Relaxed structures from a DFT study of a vacancy of Te beside a vacancy of Te in the same plane in free-standing monolayer GaTe

They can include metastable forms and reference structures, such as a clean host or a free molecule. Learned potentials proposed many of the starting structures, and made any amorphous part.

A slab (Ga72Te70, charge +1, net moment 1 μB), relaxed in rev-vdW-DF2:
142
Lattice="24.6431 0 0 -12.3216 21.3416 0 0 0 21" pbc="T T F"
Te 0.054 2.295 7.749
Te -10.218 20.083 8.02
Te 10.211 20.086 8.046
Te 4.137 2.366 8.086
Te 2.073 5.928 8.065
Te 0.002 9.55 8.093
Te 12.323 16.544 8.113
Te -8.197 16.566 8.143
Te 8.193 16.555 8.147
Te -6.127 20.144 8.111
Te 8.237 2.374 8.191
Te 12.359 2.375 8.236
Te 16.487 2.366 8.225
Te 20.638 2.351 8.182
Te 6.173 5.924 8.172
Te 10.282 5.914 8.222
Te 14.395 5.909 8.233
Te 18.49 5.896 8.182
Te -4.097 9.496 8.155
Te 4.109 9.478 8.182
Te 8.218 9.463 8.198
Te 12.33 9.455 8.211
Te 16.439 9.459 8.218
Te -6.153 13.033 8.182
Te 6.154 13.02 8.18
Te 10.265 13.003 8.176
Te 14.386 13.005 8.176
Te -2.052 13.078 8.166
Te 2.061 13.064 8.179
Te -4.097 16.607 8.172
Te 0.011 16.619 8.189
Te 4.111 16.603 8.191
Te 6.167 20.149 8.17
Te -2.034 20.168 8.19
Te 2.069 20.167 8.202
Te -2.021 5.812 8.266
Ga 1.965 3.467 9.245
Ga 12.329 21.322 9.162
Ga -4.077 7.096 9.343
Ga 0.03 7.15 9.259
Ga -8.211 21.316 9.338
Ga 6.147 3.537 9.429
Ga 4.097 7.085 9.415
Ga -2.045 10.706 9.409
Ga 2.059 10.691 9.428
Ga 12.322 14.199 9.435
Ga 10.27 17.746 9.375
Ga -6.165 17.793 9.426
Ga 14.371 17.763 9.372
Ga 8.242 21.306 9.439
Ga -1.817 3.326 9.478
Ga 10.282 3.541 9.501
Ga 14.428 3.536 9.515
Ga 18.587 3.51 9.464
Ga 8.217 7.098 9.482
Ga 12.332 7.095 9.506
Ga 16.451 7.088 9.489
Ga 10.271 10.649 9.478
Ga -6.156 10.674 9.459
Ga 6.167 10.659 9.467
Ga 14.374 10.655 9.482
Ga -4.112 14.249 9.456
Ga 4.123 14.236 9.466
Ga 8.215 14.203 9.451
Ga 16.423 14.219 9.453
Ga 0.008 14.252 9.458
Ga -2.05 17.798 9.466
Ga 2.067 17.797 9.479
Ga 6.178 17.783 9.455
Ga -4.109 21.333 9.45
Ga 0.016 21.335 9.494
Ga 4.136 21.323 9.487
Ga 24.473 0.069 11.662
Ga -1 2.549 11.736
Ga 1.604 3.485 11.736
Ga 0.377 7.386 11.686
Ga 4.036 0.021 11.79
Ga 20.174 7.356 11.763
Ga 10.268 17.733 11.831
Ga 14.318 17.825 11.831
Ga 8.174 0.004 11.909
Ga 16.475 -0.001 11.944
Ga 20.6 0.02 11.906
Ga 6.037 3.542 11.886
Ga 18.757 3.505 11.917
Ga 4.084 7.088 11.88
Ga 8.197 7.093 11.941
Ga -2.052 10.73 11.864
Ga 2.085 10.715 11.893
Ga 6.164 10.657 11.926
Ga 10.266 10.65 11.937
Ga 14.366 10.662 11.94
Ga 18.439 10.722 11.922
Ga 4.126 14.245 11.924
Ga 8.213 14.204 11.91
Ga 12.321 14.204 11.894
Ga -4.122 14.267 11.913
Ga 0.003 14.262 11.916
Ga 16.398 14.26 11.911
Ga -6.194 17.822 11.886
Ga -2.063 17.809 11.924
Ga 2.068 17.807 11.938
Ga 6.191 17.805 11.915
Ga 12.329 -0.001 11.951
Ga 10.252 3.54 11.961
Ga 14.465 3.533 11.975
Ga 12.326 7.094 11.965
Ga 16.431 7.101 11.953
Te 3.819 2.404 13.01
Te -10.42 20.28 12.997
Te 21.002 2.429 13.052
Te 1.929 5.844 13.121
Te 12.319 16.59 13.137
Te 10.31 20.099 13.109
Te -6.252 20.202 13.149
Te 8.123 2.372 13.186
Te 12.352 2.37 13.228
Te 16.607 2.38 13.202
Te 6.099 5.902 13.191
Te 10.253 5.915 13.236
Te 18.57 5.894 13.235
Te -4.078 9.525 13.206
Te -0.028 9.508 13.189
Te 4.077 9.453 13.178
Te 8.201 9.466 13.218
Te 12.323 9.473 13.231
Te 16.443 9.479 13.22
Te 6.157 13.026 13.207
Te 10.27 13.031 13.195
Te 14.373 13.041 13.201
Te -6.174 13.082 13.204
Te -2.061 13.065 13.186
Te 2.052 13.058 13.198
Te -4.139 16.636 13.187
Te -0.003 16.621 13.206
Te 4.13 16.616 13.203
Te 8.233 16.583 13.172
Te -8.266 16.659 13.151
Te -2.083 20.176 13.206
Te 2.078 20.174 13.227
Te 6.223 20.18 13.204
Te 14.404 5.913 13.251

A slab (Ga72Te70), relaxed in rev-vdW-DF2:
142
Lattice="24.6431 0 0 -12.3216 21.3416 0 0 0 21" pbc="T T F"
Te -2.132 5.969 7.769
Te -0.059 2.398 7.967
Te 18.372 5.919 8.029
Te -4.138 9.523 8.04
Te 4.11 2.32 8.094
Te 16.385 2.368 8.134
Te 20.515 2.453 8.119
Te 2.037 5.833 8.132
Te 0.02 9.521 8.058
Te 16.378 9.514 8.122
Te -6.172 13.052 8.145
Te -2.038 13.059 8.111
Te -6.122 20.127 8.137
Te -10.235 20.171 8.111
Te 8.201 2.358 8.169
Te 12.294 2.368 8.176
Te 6.115 5.916 8.195
Te 10.211 5.931 8.199
Te 14.303 5.933 8.153
Te 4.106 9.452 8.213
Te 8.188 9.486 8.225
Te 12.277 9.501 8.193
Te 6.168 13.047 8.242
Te 2.081 13.052 8.178
Te 10.248 13.062 8.223
Te 14.347 13.069 8.179
Te -8.207 16.6 8.161
Te -4.083 16.586 8.151
Te 0.028 16.596 8.178
Te 4.14 16.616 8.212
Te 8.235 16.635 8.232
Te 12.308 16.628 8.183
Te -2.027 20.144 8.169
Te 2.07 20.152 8.181
Te 6.185 20.194 8.169
Te 10.302 20.207 8.154
Ga -0.136 7.061 9.104
Ga 20.491 7.095 9.2
Ga -1.997 3.677 9.295
Ga -2.065 10.668 9.328
Ga 16.441 0.016 9.446
Ga 0.049 0.084 9.416
Ga 20.57 0.083 9.396
Ga 2.003 3.417 9.422
Ga 6.113 3.514 9.423
Ga 14.35 3.56 9.435
Ga 18.431 3.582 9.383
Ga 16.378 7.133 9.373
Ga 2.045 10.669 9.424
Ga 14.343 10.694 9.442
Ga 18.468 10.663 9.378
Ga -8.219 14.235 9.441
Ga -4.097 14.214 9.414
Ga 0.005 14.219 9.438
Ga -10.259 17.821 9.417
Ga -6.138 17.771 9.43
Ga -2.038 17.773 9.445
Ga -8.177 21.314 9.415
Ga -4.093 21.32 9.437
Ga 10.238 3.547 9.46
Ga 4.023 7.055 9.451
Ga 8.158 7.104 9.487
Ga 12.27 7.122 9.46
Ga 6.139 10.665 9.505
Ga 10.24 10.688 9.494
Ga 4.113 14.248 9.493
Ga 8.214 14.266 9.513
Ga 12.309 14.268 9.474
Ga 2.07 17.789 9.47
Ga 6.183 17.841 9.485
Ga 10.29 17.871 9.474
Ga 0.013 21.337 9.454
Ga -2.634 4.622 11.559
Ga 0.075 7.065 11.574
Ga 20.621 6.882 11.671
Ga 20.672 0.199 11.845
Ga 1.655 2.903 11.844
Ga 18.432 3.609 11.849
Ga 16.395 7.14 11.829
Ga -2.044 10.606 11.78
Ga 18.514 10.579 11.837
Ga 16.476 0.024 11.904
Ga 0.31 0.537 11.855
Ga 6.07 3.501 11.878
Ga 10.228 3.542 11.916
Ga 14.361 3.562 11.893
Ga 3.937 6.948 11.916
Ga 8.132 7.096 11.945
Ga 12.275 7.12 11.918
Ga 2.055 10.634 11.881
Ga 14.354 10.696 11.9
Ga -8.197 14.209 11.9
Ga -4.084 14.178 11.871
Ga 0.004 14.193 11.896
Ga 12.312 14.283 11.932
Ga -10.252 17.832 11.874
Ga -6.126 17.751 11.886
Ga -2.033 17.761 11.903
Ga 2.079 17.785 11.927
Ga 6.217 17.881 11.943
Ga 10.359 18 11.934
Ga -8.145 21.293 11.881
Ga -4.082 21.315 11.894
Ga 0.029 21.336 11.912
Ga 6.124 10.639 11.965
Ga 10.241 10.688 11.952
Ga 4.116 14.243 11.951
Ga 8.231 14.299 11.972
Te 20.69 2.668 13.002
Te 1.703 5.539 12.989
Te -4.022 9.257 12.994
Te -0.039 9.308 13.042
Te 4.015 2.313 13.138
Te 18.487 5.988 13.074
Te 16.427 9.486 13.137
Te -2.044 12.941 13.133
Te -6.122 12.959 13.134
Te -10.243 20.213 13.13
Te 10.488 20.505 13.077
Te 8.16 2.347 13.166
Te 12.31 2.373 13.181
Te 16.434 2.399 13.174
Te 6.05 5.86 13.192
Te 10.217 5.917 13.199
Te 14.368 5.943 13.154
Te 4.025 9.368 13.18
Te 8.186 9.469 13.231
Te 12.312 9.494 13.198
Te 2.043 12.999 13.189
Te 6.159 13.047 13.225
Te 10.273 13.071 13.227
Te 14.373 13.064 13.186
Te -4.08 16.542 13.165
Te -8.198 16.599 13.154
Te 0.018 16.566 13.181
Te 4.151 16.64 13.208
Te 8.291 16.729 13.203
Te 12.348 16.676 13.19
Te -6.11 20.111 13.175
Te -2.024 20.136 13.18
Te 2.098 20.167 13.188
Te 6.286 20.302 13.161

A slab (Ga72Te70, charge -1, net moment 1 μB), relaxed in rev-vdW-DF2:
142
Lattice="24.6431 0 0 -12.3216 21.3416 0 0 0 21" pbc="T T F"
Te 0.057 2.263 7.729
Te -10.21 20.067 8.008
Te 10.206 20.052 8.029
Te 20.631 2.323 8.15
Te 4.11 2.388 8.111
Te -2.034 5.813 8.053
Te -0.041 9.513 8.145
Te 12.325 16.518 8.133
Te -6.136 20.169 8.137
Te 8.223 2.398 8.236
Te 16.505 2.384 8.247
Te 18.571 5.924 8.228
Te 1.957 5.962 8.16
Te 16.464 9.44 8.238
Te -4.057 9.482 8.166
Te 4.072 9.451 8.229
Te -6.139 13.028 8.198
Te 2.04 13.049 8.206
Te 6.135 12.99 8.226
Te 10.26 12.976 8.221
Te 14.396 12.982 8.21
Te -2.052 13.097 8.175
Te 8.183 16.525 8.174
Te -8.193 16.558 8.161
Te -4.1 16.633 8.187
Te 0.01 16.642 8.21
Te 4.1 16.591 8.217
Te 6.16 20.134 8.185
Te -2.036 20.195 8.223
Te 2.073 20.188 8.231
Te 12.361 2.398 8.279
Te 6.116 5.937 8.257
Te 10.273 5.924 8.301
Te 14.431 5.92 8.3
Te 8.199 9.447 8.267
Te 12.336 9.44 8.271
Ga 12.326 21.302 9.156
Ga 1.915 3.485 9.255
Ga -8.237 21.338 9.347
Ga -1.826 3.44 9.357
Ga 10.267 17.732 9.379
Ga -6.171 17.81 9.436
Ga 14.373 17.762 9.376
Ga 8.254 21.307 9.42
Ga 8.202 0.012 9.479
Ga 12.341 0.014 9.523
Ga 16.472 0.005 9.501
Ga 6.113 3.539 9.476
Ga 18.63 3.533 9.47
Ga -3.966 7.086 9.493
Ga -0.131 7.124 9.47
Ga 3.992 7.064 9.496
Ga 16.539 7.074 9.539
Ga -6.101 10.642 9.462
Ga 6.118 10.624 9.516
Ga 10.267 10.622 9.528
Ga 14.415 10.624 9.515
Ga -2.051 10.721 9.457
Ga 1.998 10.656 9.457
Ga -8.196 14.205 9.467
Ga 4.092 14.216 9.491
Ga 8.198 14.174 9.482
Ga 12.331 14.174 9.46
Ga -4.102 14.26 9.462
Ga -0.006 14.262 9.472
Ga -2.053 17.816 9.482
Ga 2.066 17.812 9.495
Ga 6.17 17.773 9.469
Ga 10.277 3.544 9.551
Ga 14.453 3.54 9.552
Ga 8.178 7.081 9.552
Ga 12.357 7.079 9.567
Ga 24.446 0.135 11.64
Ga -1.071 2.604 11.628
Ga 1.502 3.53 11.729
Ga 4 0.062 11.799
Ga 10.272 17.725 11.835
Ga 14.313 17.84 11.834
Ga 8.16 0.032 11.937
Ga 20.618 0.002 11.886
Ga 5.981 3.555 11.93
Ga 18.841 3.566 11.919
Ga -3.417 7.115 11.929
Ga -0.701 7.119 11.908
Ga 1.971 10.646 11.913
Ga -6.093 10.654 11.919
Ga -2.055 10.78 11.921
Ga -8.214 14.244 11.924
Ga 4.087 14.221 11.948
Ga 8.196 14.176 11.939
Ga 12.335 14.178 11.916
Ga -4.118 14.291 11.919
Ga -0.006 14.284 11.929
Ga -6.205 17.849 11.893
Ga -2.066 17.832 11.94
Ga 6.185 17.795 11.927
Ga 12.337 0.027 11.98
Ga 16.501 0.039 11.958
Ga 10.249 3.548 12.009
Ga 14.513 3.55 12.011
Ga 3.815 7.044 11.957
Ga 8.129 7.074 12.011
Ga 12.389 7.076 12.027
Ga 16.694 7.068 11.998
Ga 6.096 10.609 11.974
Ga 10.264 10.62 11.986
Ga 14.428 10.619 11.972
Ga 2.074 17.832 11.953
Te 3.746 2.436 13.015
Te 21.054 2.4 13.025
Te -10.45 20.297 12.984
Te 1.547 5.874 13.06
Te 18.935 5.947 13.141
Te 12.324 16.576 13.137
Te -8.27 16.663 13.146
Te 10.32 20.086 13.095
Te 8.101 2.393 13.217
Te 16.67 2.413 13.208
Te 5.97 5.91 13.217
Te 3.994 9.437 13.217
Te -4.026 9.493 13.18
Te -0.087 9.483 13.179
Te 16.522 9.466 13.235
Te 2.016 13.036 13.196
Te 6.128 13.006 13.225
Te 10.271 13.018 13.217
Te 14.398 13.021 13.209
Te -6.146 13.058 13.185
Te -2.066 13.137 13.21
Te 4.122 16.611 13.21
Te 8.232 16.569 13.174
Te -4.153 16.67 13.189
Te 0.002 16.655 13.213
Te -6.28 20.23 13.15
Te -2.086 20.202 13.219
Te 2.099 20.202 13.234
Te 6.236 20.176 13.199
Te 12.372 2.394 13.256
Te 10.253 5.922 13.271
Te 14.535 5.928 13.259
Te 8.175 9.46 13.261
Te 12.35 9.468 13.264

A slab (Ga72Te70, charge -2), relaxed in rev-vdW-DF2:
142
Lattice="24.6431 0 0 -12.3216 21.3416 0 0 0 21" pbc="T T F"
Te 0.099 2.224 7.761
Te -10.179 20.039 7.895
Te 10.189 20.035 7.931
Te 20.656 2.323 8.139
Te 4.087 2.412 8.098
Te -2.01 5.756 8.086
Te 1.965 5.952 8.127
Te -0.041 9.5 8.133
Te -2.053 13.095 8.145
Te -8.188 16.543 8.122
Te 8.176 16.51 8.118
Te 12.33 16.514 8.08
Te -6.146 20.183 8.111
Te 8.221 2.404 8.215
Te 16.523 2.387 8.24
Te 6.115 5.93 8.23
Te 18.597 5.91 8.235
Te 4.075 9.448 8.19
Te 8.204 9.439 8.228
Te 12.348 9.429 8.24
Te 16.48 9.426 8.22
Te -4.043 9.458 8.153
Te -6.129 13.011 8.17
Te 2.036 13.048 8.17
Te 6.131 12.985 8.172
Te 10.265 12.966 8.17
Te 14.406 12.97 8.17
Te -4.102 16.636 8.153
Te 0.007 16.646 8.179
Te 4.095 16.592 8.175
Te 6.168 20.139 8.161
Te -2.04 20.2 8.197
Te 2.074 20.192 8.204
Te 12.369 2.399 8.262
Te 10.28 5.919 8.278
Te 14.447 5.912 8.286
Ga 12.347 21.212 9.139
Ga 4.045 0.008 9.301
Ga 10.261 17.743 9.306
Ga -10.265 17.78 9.318
Ga -1.771 3.351 9.426
Ga 1.909 3.498 9.375
Ga -6.082 10.627 9.441
Ga -2.046 10.718 9.433
Ga 2.004 10.651 9.421
Ga -8.187 14.198 9.429
Ga 4.094 14.215 9.443
Ga 8.197 14.166 9.425
Ga 12.336 14.175 9.405
Ga -4.102 14.263 9.428
Ga -0.006 14.262 9.436
Ga -6.179 17.819 9.394
Ga -2.058 17.819 9.449
Ga 6.174 17.77 9.421
Ga 8.293 21.3 9.387
Ga 8.192 0.016 9.451
Ga 12.34 0.012 9.497
Ga 16.48 0.001 9.477
Ga 6.095 3.53 9.458
Ga 10.276 3.537 9.528
Ga 14.465 3.531 9.538
Ga 18.667 3.511 9.471
Ga -3.925 7.059 9.496
Ga -0.105 7.095 9.452
Ga 3.983 7.059 9.464
Ga 8.173 7.073 9.519
Ga 12.366 7.07 9.54
Ga 16.56 7.061 9.526
Ga 6.119 10.623 9.468
Ga 10.272 10.617 9.484
Ga 14.426 10.617 9.481
Ga 2.067 17.814 9.459
Ga 24.354 0.15 11.587
Ga -1.023 2.57 11.724
Ga 3.94 0.084 11.76
Ga 1.335 3.602 11.837
Ga 10.256 17.718 11.764
Ga 14.297 17.883 11.777
Ga 8.139 0.039 11.908
Ga 16.503 0.033 11.934
Ga 20.639 0.001 11.861
Ga 5.934 3.55 11.912
Ga 18.871 3.551 11.925
Ga -3.366 7.109 11.932
Ga -0.64 7.134 11.901
Ga 3.825 7.074 11.925
Ga 6.104 10.621 11.925
Ga 10.27 10.618 11.942
Ga 14.437 10.618 11.939
Ga -6.079 10.651 11.898
Ga 1.986 10.659 11.877
Ga -2.053 10.793 11.896
Ga -8.214 14.25 11.885
Ga 4.092 14.226 11.901
Ga 8.192 14.166 11.881
Ga 12.339 14.182 11.861
Ga -4.123 14.303 11.885
Ga -0.008 14.29 11.893
Ga -2.076 17.839 11.908
Ga 2.072 17.834 11.917
Ga 6.188 17.79 11.879
Ga -6.222 17.864 11.851
Ga 12.33 0.026 11.955
Ga 10.237 3.542 11.987
Ga 14.519 3.543 11.996
Ga 8.124 7.069 11.978
Ga 12.395 7.069 12
Ga 16.712 7.059 11.986
Te -10.492 20.306 12.948
Te 3.717 2.445 12.998
Te 21.053 2.376 13.057
Te 18.949 5.946 13.132
Te 1.616 5.977 13.099
Te 8.23 16.546 13.111
Te 12.318 16.576 13.066
Te -8.288 16.671 13.09
Te 10.292 20.023 13.071
Te -6.311 20.243 13.099
Te 8.087 2.399 13.189
Te 12.368 2.391 13.232
Te 16.671 2.404 13.192
Te 5.974 5.92 13.188
Te 10.255 5.923 13.239
Te 14.54 5.926 13.238
Te -4.014 9.499 13.165
Te -0.077 9.523 13.153
Te 4.018 9.467 13.178
Te 8.18 9.465 13.214
Te 12.355 9.468 13.226
Te 16.528 9.466 13.209
Te 6.132 13.01 13.178
Te 10.274 13.018 13.162
Te 14.396 13.022 13.165
Te -6.146 13.063 13.151
Te 2.021 13.051 13.155
Te -2.069 13.155 13.178
Te 4.123 16.611 13.165
Te -4.166 16.681 13.15
Te -0.002 16.661 13.175
Te -2.098 20.205 13.188
Te 2.093 20.198 13.206
Te 6.236 20.163 13.155
